Relaxed structures: Pmmn Ag3Sn(100) on Pm-3m HoTl(111)

3 cells of Ag3Sn(100) on 4 of HoTl(111), with [001] along [10-1]; the film is strained by +2.2% and +1.2% in the plane and −1.5% along its normal. The learned potential PET-MAD placed the film on the substrate, for up to three pairs of terminations. DFT then relaxed up to 6 Å on each side of the interface, with the rest of the substrate held and the rest of the film rigid, and the same atoms of each slab alone.

The interface (45 Ag, 24 Ho, 15 Sn and 24 Tl atoms), relaxed in r2SCAN+rVV10:
108
Lattice="5.2765 0 0 0 18.2783 0 0 0 38.4" pbc="T T F"
Tl 0 3.053 7.369
Tl 2.639 7.622 7.369
Tl 0 12.192 7.369
Tl 2.639 16.761 7.369
Ho 2.638 1.524 8.332
Ho 0 6.094 8.332
Ho 2.638 10.664 8.332
Ho 0 15.233 8.332
Tl 5.273 0 9.212
Tl 2.635 4.57 9.212
Tl 5.273 9.139 9.212
Tl 2.635 13.709 9.212
Ho 5.274 3.045 10.572
Ho 2.635 7.614 10.572
Ho 5.274 12.184 10.572
Ho 2.635 16.753 10.572
Tl 2.639 1.525 11.626
Tl 0.001 6.095 11.626
Tl 2.639 10.664 11.626
Tl 0.001 15.234 11.626
Ho 0 0 12.747
Ho 2.638 4.57 12.747
Ho 0 9.139 12.747
Ho 2.638 13.709 12.747
Tl 0 3.046 13.824
Tl 2.638 7.616 13.824
Tl 0 12.186 13.824
Tl 2.638 16.755 13.824
Ho 2.621 1.546 14.874
Ho 0.002 15.136 14.947
Ho 0.017 6.213 14.974
Ho 2.671 10.641 14.983
Tl 2.669 4.76 15.873
Tl 5.195 18.211 15.85
Tl 2.659 13.594 16.06
Tl 0.082 9.183 16.162
Ho 0.024 3.153 16.895
Ho 2.537 16.686 17.123
Ho 2.724 7.795 17.393
Ho 0.024 12.058 17.471
Tl 2.542 1.439 18.014
Tl 5.106 15.211 18.218
Tl 0.133 6.239 18.335
Tl 2.711 10.674 18.578
Ho 5.12 0.15 18.939
Ho 2.846 4.43 18.936
Ho 2.594 13.889 19.388
Sn 0.287 3.054 20.104
Ho 5.045 8.744 20.216
Ag 2.411 6.88 20.483
Ag 0.835 11.721 20.552
Sn 1.544 16.506 20.622
Ag 3.339 1.651 21.109
Ag 5.132 14.272 21.231
Ag 4.976 5.558 21.311
Ag 3.564 11.916 21.388
Ag 4.067 17.065 21.454
Sn 2.375 9.462 21.618
Ag 0.819 0.744 21.74
Ag 2.356 4.181 21.721
Ag 2.401 14.476 22.488
Sn 3.935 7.006 23.463
Ag 1.71 11.66 23.613
Ag 4.337 3.846 23.69
Ag 4.292 10.093 23.65
Ag 1.889 17.208 23.678
Sn 4.186 0.807 23.774
Ag 1.718 2.384 23.803
Ag 1.433 5.51 23.83
Ag 1.235 8.349 23.796
Sn 4.49 13.043 23.805
Ag 4.519 15.911 23.871
Ag 0.884 0.824 26.105
Ag 3.459 2.342 26.106
Sn 0.845 3.871 26.105
Ag 3.454 5.399 26.105
Ag 0.884 6.917 26.105
Ag 3.459 8.435 26.106
Sn 0.845 9.964 26.105
Ag 3.454 11.492 26.105
Ag 0.884 13.01 26.105
Ag 3.459 14.528 26.106
Sn 0.845 16.057 26.105
Ag 3.454 17.585 26.105
Sn 4.334 0.826 28.459
Ag 1.712 2.4 28.465
Ag 4.375 3.874 28.453
Ag 1.712 5.344 28.464
Sn 4.334 6.919 28.459
Ag 1.712 8.493 28.465
Ag 4.375 9.967 28.453
Ag 1.712 11.437 28.464
Sn 4.334 13.012 28.459
Ag 1.712 14.585 28.465
Ag 4.375 16.06 28.453
Ag 1.712 17.53 28.464
Ag 0.905 0.825 30.763
Ag 3.48 2.383 30.756
Ag 3.474 5.362 30.758
Ag 0.905 6.918 30.763
Ag 3.48 8.476 30.756
Ag 3.474 11.455 30.758
Ag 0.905 13.011 30.763
Ag 3.48 14.569 30.756
Ag 3.474 17.548 30.758
Sn 0.881 3.874 31.016
Sn 0.881 9.967 31.016
Sn 0.881 16.06 31.016

The strained slab of Pmmn Ag3Sn(100) alone (45 Ag and 15 Sn atoms), relaxed in r2SCAN+rVV10:
60
Lattice="5.2765 0 0 0 18.2783 0 0 0 23.04" pbc="T T F"
Sn 0.893 3.845 6.668
Sn 0.899 9.938 6.667
Sn 0.894 16.031 6.668
Ag 3.501 2.363 6.83
Ag 3.499 5.326 6.83
Ag 3.506 8.457 6.83
Ag 3.51 11.42 6.83
Ag 3.501 14.553 6.831
Ag 3.503 17.516 6.829
Ag 0.947 0.798 6.852
Ag 0.947 6.893 6.853
Ag 0.946 12.981 6.854
Sn 4.347 0.799 9.132
Sn 4.346 6.89 9.13
Sn 4.345 12.985 9.132
Ag 1.745 2.371 9.162
Ag 4.4 3.845 9.171
Ag 1.744 5.318 9.161
Ag 1.747 8.464 9.162
Ag 4.403 9.937 9.172
Ag 1.747 11.408 9.16
Ag 1.745 14.557 9.162
Ag 4.401 16.033 9.172
Ag 1.746 17.502 9.161
Ag 0.917 0.797 11.519
Ag 3.492 2.315 11.52
Sn 0.877 3.844 11.519
Ag 3.486 5.372 11.519
Ag 0.917 6.89 11.519
Ag 3.492 8.408 11.52
Sn 0.877 9.937 11.519
Ag 3.486 11.465 11.519
Ag 0.917 12.983 11.519
Ag 3.492 14.501 11.52
Sn 0.877 16.03 11.519
Ag 3.486 17.558 11.519
Sn 4.367 0.799 13.873
Ag 1.745 2.373 13.879
Ag 4.408 3.847 13.867
Ag 1.745 5.317 13.878
Sn 4.367 6.892 13.873
Ag 1.745 8.466 13.879
Ag 4.408 9.94 13.867
Ag 1.745 11.41 13.878
Sn 4.367 12.985 13.873
Ag 1.745 14.559 13.879
Ag 4.408 16.033 13.867
Ag 1.745 17.503 13.878
Ag 0.938 0.798 16.177
Ag 3.513 2.356 16.17
Ag 3.506 5.335 16.172
Ag 0.938 6.891 16.177
Ag 3.513 8.449 16.17
Ag 3.506 11.428 16.172
Ag 0.938 12.984 16.177
Ag 3.513 14.542 16.17
Ag 3.506 17.521 16.172
Sn 0.914 3.848 16.43
Sn 0.914 9.94 16.43
Sn 0.914 16.033 16.43

The interface (45 Ag, 24 Ho, 15 Sn and 24 Tl atoms), relaxed in r2SCAN+rVV10:
108
Lattice="5.2765 0 0 0 18.2783 0 0 0 38.4" pbc="T T F"
Ho 0.002 0.002 7.497
Ho 2.64 4.572 7.497
Ho 0.002 9.141 7.497
Ho 2.64 13.711 7.497
Tl 0.002 3.047 8.002
Tl 2.64 7.617 8.002
Tl 0.002 12.186 8.002
Tl 2.64 16.756 8.002
Ho 2.638 1.521 9.388
Ho 0 6.091 9.388
Ho 2.638 10.66 9.388
Ho 0 15.23 9.388
Tl 0.002 0 10.594
Tl 2.64 4.57 10.594
Tl 0.002 9.139 10.594
Tl 2.64 13.709 10.594
Ho 0 3.045 11.593
Ho 2.638 7.614 11.593
Ho 0 12.184 11.593
Ho 2.638 16.753 11.593
Tl 2.638 1.523 12.744
Tl 0 6.093 12.744
Tl 2.638 10.662 12.744
Tl 0 15.232 12.744
Ho 0 0 13.821
Ho 2.638 4.57 13.821
Ho 0 9.139 13.821
Ho 2.638 13.709 13.821
Tl 0.013 3.047 14.937
Tl 2.641 7.623 14.884
Tl 5.272 12.187 14.922
Tl 2.638 16.751 14.941
Ho 2.675 1.505 15.975
Ho 0 6.085 15.993
Ho 2.606 10.688 16.046
Ho 5.276 15.241 16.007
Tl 5.229 9.177 17.041
Tl 0.079 0.013 17.093
Tl 2.63 4.566 17.068
Tl 2.61 13.711 17.069
Ho 2.6 7.629 18.284
Ho 5.267 3.119 18.43
Ho 5.164 12.141 18.407
Ho 2.766 16.746 18.463
Tl 2.621 1.547 18.952
Tl 5.25 6.252 19.016
Tl 0.157 15.135 19.001
Tl 2.502 10.617 19.145
Ag 1.49 8.736 21.086
Ag 1.672 12.573 21.126
Ag 1.719 0.038 21.235
Ag 4.492 1.537 21.193
Ag 1.694 3.026 21.245
Sn 4.353 4.433 21.235
Ag 1.85 5.949 21.169
Ag 4.122 7.742 21.206
Sn 4.723 10.724 21.215
Ag 4.326 13.712 21.241
Ag 1.865 15.409 21.274
Sn 4.381 16.918 21.253
Ag 2.569 10.698 23.439
Ag 5.259 6.116 23.505
Ag 0.025 0.044 23.595
Sn 2.64 1.562 23.632
Ag 0.028 3.087 23.626
Ag 2.583 4.599 23.592
Sn 2.544 7.655 23.618
Ag 5.237 9.183 23.567
Ag 5.275 12.23 23.605
Sn 2.608 13.749 23.607
Ag 5.268 15.297 23.561
Ag 2.588 16.822 23.645
Ag 1.709 0.049 25.938
Ag 4.416 1.567 25.939
Ag 1.715 3.085 25.939
Sn 4.377 4.614 25.939
Ag 1.709 6.142 25.938
Ag 4.416 7.66 25.939
Ag 1.715 9.178 25.939
Sn 4.377 10.706 25.939
Ag 1.709 12.234 25.938
Ag 4.416 13.752 25.939
Ag 1.715 15.271 25.939
Sn 4.377 16.799 25.939
Sn 2.59 1.569 28.293
Ag 5.244 3.143 28.299
Ag 2.631 4.617 28.286
Ag 5.245 6.087 28.298
Sn 2.59 7.662 28.293
Ag 5.244 9.235 28.299
Ag 2.631 10.71 28.286
Ag 5.245 12.179 28.298
Sn 2.59 13.755 28.293
Ag 5.244 15.328 28.299
Ag 2.631 16.802 28.286
Ag 5.245 18.272 28.298
Ag 1.729 0.012 30.591
Ag 4.437 1.568 30.596
Ag 1.736 3.126 30.59
Ag 1.729 6.105 30.591
Ag 4.437 7.661 30.596
Ag 1.736 9.219 30.59
Ag 1.729 12.197 30.591
Ag 4.437 13.753 30.596
Ag 1.736 15.311 30.59
Sn 4.414 4.617 30.85
Sn 4.414 10.71 30.85
Sn 4.414 16.803 30.85
